Relaxed structures: In0.3125Al0.125Ga0.5625As/In0.4375Al0.5Ga0.0625P on GaAs(001)

Each layer is strained to the substrate's lattice, and an alloy is one quasirandom cell.

A superlattice of the two layers (Al16As24Ga14In18P24), relaxed in r2SCAN:
96
Lattice="7.9917 0 0 0 7.9917 0 0 0 34.6481" pbc="T T T"
Ga 7.953 4.038 0.6
Ga 4.035 4.026 0.7
Ga 4.044 7.953 0.692
In 7.955 7.958 0.657
As 1.961 4.002 1.99
As 2.088 0.001 2.115
As 6.033 4.101 2.128
As 5.916 7.877 2.255
In 1.976 2.045 3.682
In 6.014 2.033 3.698
Ga 6.003 5.945 3.731
In 1.976 5.954 3.688
As 4.072 5.883 5.201
As 3.989 2.103 5.282
As 7.907 5.992 5.287
As 0.005 1.985 5.373
Ga 4.009 4.013 6.738
Ga 7.982 4.007 6.744
In 4.004 7.968 6.739
Al 7.978 7.967 6.756
As 2.013 4.002 8.155
As 5.982 3.996 8.17
As 1.901 7.976 8.265
As 6.086 7.987 8.279
Al 1.998 2.023 9.625
Ga 5.997 2.03 9.63
Ga 1.996 5.954 9.629
Ga 5.996 5.958 9.629
As 7.986 2.109 11.029
As 7.99 5.887 11.02
As 3.999 5.993 11.047
As 4.007 1.99 11.061
Ga 4.009 4.002 12.47
Ga 7.973 4.008 12.544
Ga 4.02 7.977 12.5
In 7.975 7.986 12.524
As 2.024 3.995 13.877
As 2.108 0.008 13.977
As 5.958 4.067 13.955
As 5.892 7.908 14.059
Ga 5.939 5.958 15.512
In 2.056 2.033 15.568
In 5.94 2.022 15.565
In 2.049 5.967 15.555
As 7.877 5.898 16.979
As 0.002 2.087 17.124
As 4.112 5.991 17.137
As 3.999 1.99 17.282
Al 7.955 4.037 18.544
Al 4.028 4.031 18.589
Al 4.034 7.949 18.629
In 7.955 7.944 18.578
P 1.985 4.122 19.817
P 6.002 4.005 19.935
P 2.086 7.881 19.975
P 5.907 7.991 20.092
In 2.007 2.057 21.313
Al 5.982 2.053 21.327
Al 2.007 5.945 21.319
Al 5.981 5.947 21.327
P 3.994 5.879 22.638
P 7.988 5.902 22.621
P 4.105 2.108 22.745
P 7.884 2.098 22.725
Al 4.019 4.028 24.105
Ga 7.953 4.033 24.094
In 4.03 7.957 24.107
In 7.954 7.963 24.108
P 1.999 4.004 25.364
P 5.977 4.113 25.478
P 1.995 0.008 25.573
P 5.994 7.892 25.688
In 2.013 2.068 27.004
In 5.978 2.063 27.003
In 2.013 5.94 27.004
Al 5.982 5.944 27.001
P 7.883 5.868 28.398
P 0 2.117 28.515
P 4.108 5.976 28.464
P 3.996 2.008 28.58
Al 4.023 4.024 29.831
Al 4.029 7.958 29.83
In 7.958 7.956 29.841
Al 7.958 4.029 29.874
P 2.019 4.109 31.111
P 5.964 3.999 31.217
P 2.106 7.884 31.203
P 5.884 0.002 31.311
In 2.049 2.029 32.582
Al 5.953 2.029 32.581
Al 2.044 5.966 32.572
Al 5.954 5.968 32.572
P 7.99 5.914 33.804
P 7.883 2.086 33.921
P 4.006 5.977 33.96
P 4.117 2.005 34.074
